Relaxed crystal structures

Y4AuHg3 (P4/mmm), relaxed in r2SCAN:
{"group": "P4/mmm", "cell": {"a": 3.665, "c": 14.772}, "sites": [["Y", "2g", 0, 0, 0.1175], ["Y", "2g", 0, 0, 0.3728], ["Au", "1c", 0.5, 0.5, 0], ["Hg", "1d", 0.5, 0.5, 0.5], ["Hg", "2h", 0.5, 0.5, 0.2478]]}

YAu2Sn (Fm-3m), relaxed in r2SCAN:
{"group": "Fm-3m", "cell": {"a": 6.999}, "sites": [["Y", "4a", 0, 0, 0], ["Sn", "4b", 0.5, 0.5, 0.5], ["Au", "8c", 0.25, 0.25, 0.25]]}

Y3Au7In2 (P-3m1), relaxed in r2SCAN:
{"group": "P-3m1", "cell": {"a": 4.9, "c": 11.933}, "sites": [["Au", "1a", 0, 0, 0], ["Au", "2d", "1/3", "2/3", 0.0941], ["Y", "2d", "2/3", "1/3", 0.1547], ["Au", "2c", 0, 0, 0.247], ["In", "2d", "1/3", "2/3", 0.3384], ["Au", "2d", "2/3", "1/3", 0.4079], ["Y", "1b", 0, 0, 0.5]]}

Y3Au7In2 (Immm), relaxed in r2SCAN:
{"group": "Immm", "cell": {"a": 4.844, "b": 14.51, "c": 7.053}, "sites": [["Au", "2a", 0, 0, 0], ["In", "4g", 0, 0.3303, 0], ["Y", "2c", 0.5, 0.5, 0], ["Y", "4h", 0, 0.3412, 0.5], ["Au", "4j", 0.5, 0, 0.26], ["Au", "8l", 0, 0.1698, 0.2548]]}

Y3Au7In2 (I4/mmm), relaxed in r2SCAN:
{"group": "I4/mmm", "cell": {"a": 4.903, "c": 20.617}, "sites": [["Au", "2a", 0, 0, 0], ["In", "4e", 0, 0, 0.3328], ["Y", "2b", 0, 0, 0.5], ["Y", "4e", 0, 0, 0.1634], ["Au", "8g", 0, 0.5, 0.0824], ["Au", "4d", 0, 0.5, 0.25]]}
